Relaxed surfaces of CrN (Fm-3m)

Miller indices refer to the conventional cell with roughly a = 4.2 Å. A slab's termination, or an adsorbate's site, needn't be the most stable one. Unless it was free, the lattice is the bulk crystal's, which may come from another functional.

A (100) slab (12 Cr and 12 N atoms), relaxed in r2SCAN+rVV10 with the first 8 atoms held:
24
Lattice="2.9731 0 0 0 5.7459 0 0 0 24.5975" pbc="T T F"
Cr 1.487 1.353 11.267
N 0 2.799 11.267
Cr 1.487 4.226 11.267
N 0 5.672 11.267
Cr 0 0.083 13.331
N 1.487 1.51 13.331
Cr 0 2.956 13.331
N 1.487 4.383 13.331
N 0 2.824 7.145
N 0 5.697 7.145
Cr 1.487 1.374 7.197
Cr 1.487 4.247 7.197
Cr 0 0.081 9.186
N 1.487 1.534 9.175
Cr 0 2.954 9.186
N 1.487 4.407 9.175
Cr 1.487 1.355 15.411
N 0 2.776 15.423
Cr 1.487 4.228 15.411
N 0 5.649 15.423
Cr 0 0.062 17.4
Cr 0 2.935 17.4
N 1.487 1.485 17.453
N 1.487 4.358 17.453

A (311) slab (36 Cr and 36 N atoms), relaxed in r2SCAN+rVV10 with the first 28 atoms held:
72
Lattice="6.4695 0 0 -1.3663 8.6661 0 0 0 25.6617" pbc="T T F"
N 0.346 2.605 10.912
N 2.898 6.938 10.912
N 2.436 0.459 10.977
N 4.987 4.792 10.977
Cr 4.848 2.804 11.537
Cr 0.93 7.137 11.537
Cr 0.485 0.661 11.61
Cr 3.037 4.994 11.61
N 4.987 0.861 12.234
N 2.898 3.007 12.17
N 1.069 5.194 12.234
N -1.02 7.34 12.17
Cr 0.93 3.207 12.794
Cr 3.482 7.54 12.794
Cr 3.037 1.063 12.867
Cr 5.589 5.396 12.867
N 5.45 3.409 13.427
N 1.532 7.742 13.427
N 1.069 1.263 13.492
N 3.621 5.596 13.492
Cr 5.589 1.466 14.125
Cr 3.482 3.609 14.052
Cr 1.671 5.799 14.125
Cr -0.436 7.942 14.052
N 3.621 1.665 14.749
N 1.532 3.811 14.685
N -0.297 5.999 14.749
N 4.083 8.144 14.685
N 5.37 1.214 7.266
N 1.452 5.547 7.266
Cr 3.69 1.548 7.948
Cr 1.725 3.877 7.92
Cr -0.228 5.882 7.948
Cr 4.277 8.21 7.92
N 1.713 1.806 8.376
N 4.265 6.139 8.376
N -0.111 3.981 8.554
N 2.441 8.314 8.554
Cr -0.231 2.012 8.923
Cr 2.321 6.346 8.923
Cr 4.396 4.21 9.101
Cr 0.478 8.543 9.101
N 4.255 2.206 9.642
N 0.337 6.539 9.642
N 6.34 0.041 9.674
N 2.422 4.374 9.674
Cr 2.279 2.388 10.256
Cr 4.83 6.721 10.256
Cr 4.386 0.241 10.385
Cr 0.468 4.574 10.385
Cr -0.419 4.029 15.276
Cr 2.133 8.362 15.276
Cr 1.689 1.882 15.406
Cr 4.24 6.215 15.406
N -0.288 2.064 16.02
N 4.097 4.23 15.988
N 2.264 6.397 16.02
N 0.179 8.563 15.988
Cr 6.041 0.06 16.561
Cr 2.123 4.393 16.561
Cr 4.198 2.258 16.739
Cr 0.28 6.591 16.739
N 4.078 0.289 17.108
N 0.161 4.622 17.108
N 2.254 2.464 17.286
N 4.806 6.797 17.286
Cr 2.242 0.393 17.741
Cr 0.278 2.722 17.714
Cr 4.794 4.726 17.741
Cr 2.829 7.055 17.714
N 5.067 3.056 18.396
N 1.149 7.389 18.396

A (210) slab (24 Cr and 24 N atoms), relaxed in r2SCAN+rVV10 with the first 16 atoms held:
48
Lattice="5.0864 0 0 -1.6108 7.5028 0 0 0 24.5477" pbc="T T F"
Cr 3.349 0.585 10.835
N 4.217 2.468 10.841
Cr 0 4.337 10.835
N 0.869 6.22 10.841
Cr 0.805 1.813 11.865
N 1.674 3.681 11.859
Cr 2.543 5.564 11.865
N 3.412 7.432 11.859
N 2.48 0.917 12.688
Cr 3.349 2.785 12.682
N -0.869 4.669 12.688
Cr 0 6.537 12.682
Cr 4.154 0.261 13.713
N -0.064 2.13 13.707
Cr 0.805 4.013 13.713
N 1.674 5.881 13.707
N 0.995 1.768 7.195
N 2.732 5.52 7.195
Cr 1.86 3.659 7.273
Cr -1.488 7.41 7.273
Cr 2.486 1.185 8.241
N 3.406 3.068 8.226
Cr -0.862 4.937 8.241
N 0.057 6.819 8.226
N 4.232 0.259 8.926
Cr -0.016 2.146 8.904
N 0.883 4.01 8.926
Cr 1.722 5.898 8.904
N 1.687 1.468 10.001
Cr 2.538 3.359 10.031
N 3.425 5.219 10.001
Cr -0.81 7.111 10.031
Cr 1.616 1.239 14.517
N 2.467 3.13 14.547
Cr 3.353 4.99 14.517
N -0.882 6.882 14.547
N 3.271 0.588 15.621
Cr 4.17 2.452 15.643
N -0.078 4.339 15.621
Cr 0.821 6.203 15.643
N 0.748 1.531 16.322
Cr 1.667 3.413 16.306
N 2.486 5.282 16.322
Cr 3.405 7.164 16.306
Cr 2.294 0.94 17.275
Cr 4.031 4.691 17.275
N 3.159 2.83 17.353
N -0.189 6.581 17.353

A (211) slab (32 Cr and 32 N atoms, net moment 1.5 μB), relaxed in r2SCAN+rVV10 with the first 22 atoms held:
64
Lattice="5.9462 0 0 0 7.0744 0 0 0 27.6879" pbc="T T F"
N 1.487 1.375 12.077
N 4.46 1.375 12.077
Cr 1.487 4.785 12.168
Cr 4.46 4.785 12.168
Cr 0 0.216 12.909
Cr 2.973 0.216 12.909
N 0 3.626 13
N 2.973 3.626 13
Cr 1.487 2.451 13.844
Cr 4.46 2.451 13.844
N 1.487 6.116 13.753
N 4.46 6.116 13.753
Cr 0 4.957 14.585
Cr 2.973 4.957 14.585
N 0 1.293 14.676
N 2.973 1.293 14.676
N 1.487 3.782 15.429
N 4.46 3.782 15.429
Cr 1.487 0.118 15.52
Cr 4.46 0.118 15.52
Cr 0 2.623 16.261
Cr 2.973 2.623 16.261
N 1.487 6.417 7.025
Cr 1.487 4.608 7.387
N 0.08 3.509 8.002
N 2.894 3.509 8.002
Cr 0.059 7.008 8.056
Cr 2.914 7.008 8.056
Cr 4.46 2.549 8.686
Cr 1.487 2.429 8.824
N 4.46 6.056 8.769
N 2.978 1.189 9.624
N 5.942 1.189 9.624
Cr 0.003 4.838 9.584
Cr 2.97 4.838 9.584
N 4.46 3.686 10.334
N 1.487 3.685 10.394
Cr 4.46 0.024 10.48
Cr 1.487 0.101 10.51
Cr 2.983 2.515 11.24
Cr 5.936 2.515 11.24
N 0.014 5.952 11.321
N 2.96 5.952 11.321
N 2.982 6.045 16.328
N 5.937 6.045 16.328
N 1.487 1.45 17.102
N 4.46 1.453 17.083
Cr 1.487 4.887 17.2
Cr 4.46 4.902 17.186
Cr 0.055 0.311 17.956
Cr 2.918 0.311 17.956
N 0.008 3.749 18.01
N 2.965 3.749 18.01
N 1.487 6.153 18.709
N 4.46 6.248 18.814
Cr 4.46 2.656 18.884
Cr 1.487 2.466 19.014
N 3.055 1.397 19.625
N 5.865 1.397 19.625
Cr 0.061 4.895 19.63
Cr 2.912 4.895 19.63
Cr 4.46 0.432 20.163
N 1.487 3.927 20.224
N 4.46 4.048 20.194
